Relaxed structures: Re(0001) on Ta2C(01−12) (anti-CdI2 structure)

The metal film is strained to fit the substrate, and the learned potential PET-MAD placed it. DFT then relaxed the substrate's upper half and the film's two nearest planes, with the rest of the film rigid.

The interface (20 C, 56 Re and 40 Ta atoms), relaxed in r2SCAN+rVV10:
116
Lattice="0 7.2948 0 -12.4113 0 0 0 0 27.5451" pbc="T T F"
Ta -10.859 5.422 5.5
Ta -7.756 5.422 5.5
Ta -4.653 5.422 5.5
Ta -1.55 5.422 5.5
C -9.307 3.929 5.597
C -6.204 3.929 5.597
C -3.102 3.929 5.597
C 0.001 3.929 5.597
Ta -10.858 2.494 6.101
Ta -7.756 2.494 6.101
Ta -4.653 2.494 6.101
Ta -1.55 2.494 6.101
Ta -9.308 0.162 7.158
Ta -6.205 0.162 7.158
Ta -3.102 0.162 7.158
Ta 0.001 0.162 7.158
C -10.859 5.945 7.527
C -7.756 5.945 7.527
C -4.653 5.945 7.527
C -1.551 5.945 7.527
Ta -9.308 4.449 7.847
Ta -6.205 4.449 7.847
Ta -3.102 4.449 7.847
Ta 0.001 4.449 7.847
Ta -10.86 2.131 8.99
Ta -7.757 2.131 8.99
Ta -4.654 2.131 8.99
Ta -1.551 2.131 8.99
C -9.308 0.624 9.308
C -6.206 0.624 9.308
C -3.103 0.624 9.308
C 0 0.624 9.308
Ta -10.861 6.41 9.617
Ta -7.747 6.419 9.637
Ta -4.654 6.43 9.631
Ta -1.558 6.42 9.627
Ta -9.323 4.139 10.788
Ta -6.218 4.138 10.817
Ta -3.095 4.137 10.793
Ta -0.001 4.126 10.794
C -10.856 2.612 11.059
C -7.763 2.613 11.053
C -4.66 2.619 11.11
C -1.553 2.602 11.074
Ta -12.401 1.077 11.435
Ta -9.313 1.066 11.437
Ta -6.206 1.108 11.492
Ta -3.106 1.115 11.472
Ta -4.627 6.159 12.644
Ta -1.528 6.135 12.697
Ta -10.894 6.119 12.771
Ta -7.753 6.102 12.834
C -12.385 4.614 12.92
C -9.341 4.622 12.92
C -3.046 4.649 12.91
C -6.221 4.652 13.046
Ta -10.833 3.074 13.14
Ta -7.805 3.062 13.12
Ta -1.496 3.095 13.156
Ta -4.655 3.224 13.193
Re -3.361 0.671 14.415
Re -6.214 1.01 14.443
Re -9.537 4.435 15.139
Re -12.408 4.72 15.122
Re -2.792 5.013 15.055
Re -0.907 0.021 15.181
Re -8.936 1.664 15.167
Re -5.325 5.849 15.287
Re -11.64 2.045 15.371
Re -6.909 3.824 15.393
Re -10.613 6.886 15.376
Re -7.951 6.574 15.47
Re -1.86 2.552 15.587
Re -4.518 2.775 15.667
Re -1.161 5.766 17.307
Re -3.793 6.285 17.309
Re -7.294 2.113 17.356
Re -9.975 2.682 17.39
Re -10.911 5.255 17.372
Re -11.832 0.562 17.53
Re -2.08 1.027 17.537
Re -0.231 3.22 17.51
Re -8.262 4.752 17.512
Re -6.444 6.833 17.501
Re -9.165 0.092 17.555
Re -2.912 3.784 17.584
Re -5.579 4.277 17.612
Re -4.676 1.505 17.692
Re -0.857 0.041 19.768
Re -3.517 0.562 19.768
Re -6.176 1.083 19.768
Re -8.836 1.604 19.768
Re -11.495 2.125 19.768
Re -1.744 2.646 19.768
Re -4.403 3.167 19.768
Re -7.063 3.688 19.768
Re -9.722 4.209 19.768
Re -12.382 4.73 19.768
Re -2.63 5.251 19.768
Re -5.29 5.772 19.768
Re -7.949 6.293 19.768
Re -10.609 6.814 19.768
Re -9.131 0.04 21.993
Re -11.791 0.562 21.993
Re -2.039 1.083 21.993
Re -4.699 1.604 21.993
Re -7.358 2.125 21.993
Re -10.018 2.646 21.993
Re -0.266 3.167 21.993
Re -2.926 3.688 21.993
Re -5.585 4.209 21.993
Re -8.245 4.73 21.993
Re -10.904 5.251 21.993
Re -1.153 5.772 21.993
Re -3.812 6.293 21.993
Re -6.472 6.814 21.993

The substrate's slab alone (20 C and 40 Ta atoms), relaxed in r2SCAN+rVV10:
60
Lattice="0 7.2948 0 -12.4113 0 0 0 0 27.5451" pbc="T T F"
Ta -10.859 5.422 5.5
Ta -7.756 5.422 5.5
Ta -4.653 5.422 5.5
Ta -1.55 5.422 5.5
C -9.307 3.929 5.597
C -6.204 3.929 5.597
C -3.102 3.929 5.597
C 0.001 3.929 5.597
Ta -10.858 2.494 6.101
Ta -7.756 2.494 6.101
Ta -4.653 2.494 6.101
Ta -1.55 2.494 6.101
Ta -9.308 0.162 7.158
Ta -6.205 0.162 7.158
Ta -3.102 0.162 7.158
Ta 0.001 0.162 7.158
C -10.859 5.945 7.527
C -7.756 5.945 7.527
C -4.653 5.945 7.527
C -1.551 5.945 7.527
Ta -9.308 4.449 7.847
Ta -6.205 4.449 7.847
Ta -3.102 4.449 7.847
Ta 0.001 4.449 7.847
Ta -10.86 2.131 8.99
Ta -7.757 2.131 8.99
Ta -4.654 2.131 8.99
Ta -1.551 2.131 8.99
C -9.308 0.624 9.308
C -6.206 0.624 9.308
C -3.103 0.624 9.308
C 0 0.624 9.308
Ta -10.86 6.411 9.625
Ta -7.757 6.411 9.625
Ta -4.654 6.411 9.625
Ta -1.551 6.411 9.625
Ta -9.308 4.094 10.77
Ta -6.205 4.094 10.77
Ta -3.102 4.094 10.77
Ta 0.001 4.094 10.77
C -10.859 2.598 11.089
C -7.756 2.598 11.089
C -4.653 2.598 11.089
C -1.551 2.598 11.089
Ta -9.308 1.086 11.457
Ta -6.205 1.086 11.457
Ta -3.102 1.086 11.457
Ta 0 1.086 11.457
Ta -10.858 6.049 12.517
Ta -7.755 6.049 12.517
Ta -4.652 6.049 12.517
Ta -1.55 6.049 12.517
C -12.41 4.615 13.02
C -9.307 4.615 13.02
C -6.204 4.615 13.02
C -3.101 4.615 13.02
Ta -10.859 3.12 13.115
Ta -7.756 3.12 13.115
Ta -4.653 3.12 13.115
Ta -1.55 3.12 13.115

The strained film alone (56 Re atoms), relaxed in r2SCAN+rVV10:
56
Lattice="0 7.2948 0 -12.4113 0 0 0 0 27.5451" pbc="T T F"
Re -1.26 0.316 15.433
Re -3.92 0.837 15.433
Re -6.579 1.358 15.433
Re -9.239 1.879 15.433
Re -11.898 2.401 15.433
Re -2.147 2.922 15.433
Re -4.806 3.443 15.433
Re -7.466 3.964 15.433
Re -10.125 4.485 15.433
Re -0.374 5.006 15.433
Re -3.033 5.527 15.433
Re -5.693 6.048 15.433
Re -8.352 6.569 15.433
Re -11.012 7.09 15.433
Re -9.533 0.321 17.533
Re -12.193 0.842 17.533
Re -2.441 1.363 17.533
Re -5.101 1.884 17.533
Re -7.76 2.405 17.533
Re -10.42 2.926 17.533
Re -0.668 3.447 17.533
Re -3.328 3.968 17.533
Re -5.987 4.489 17.533
Re -8.647 5.01 17.533
Re -11.306 5.531 17.533
Re -1.555 6.052 17.533
Re -4.214 6.573 17.533
Re -6.874 7.094 17.533
Re -1.263 0.318 19.837
Re -3.922 0.839 19.837
Re -6.582 1.36 19.837
Re -9.241 1.881 19.837
Re -11.901 2.403 19.837
Re -2.149 2.924 19.837
Re -4.809 3.445 19.837
Re -7.468 3.966 19.837
Re -10.128 4.487 19.837
Re -0.376 5.008 19.837
Re -3.036 5.529 19.837
Re -5.695 6.05 19.837
Re -8.355 6.571 19.837
Re -11.014 7.092 19.837
Re -9.537 0.318 22.062
Re -12.196 0.839 22.062
Re -2.445 1.36 22.062
Re -5.104 1.881 22.062
Re -7.764 2.402 22.062
Re -10.423 2.924 22.062
Re -0.672 3.445 22.062
Re -3.331 3.966 22.062
Re -5.991 4.487 22.062
Re -8.65 5.008 22.062
Re -11.31 5.529 22.062
Re -1.558 6.05 22.062
Re -4.218 6.571 22.062
Re -6.877 7.092 22.062
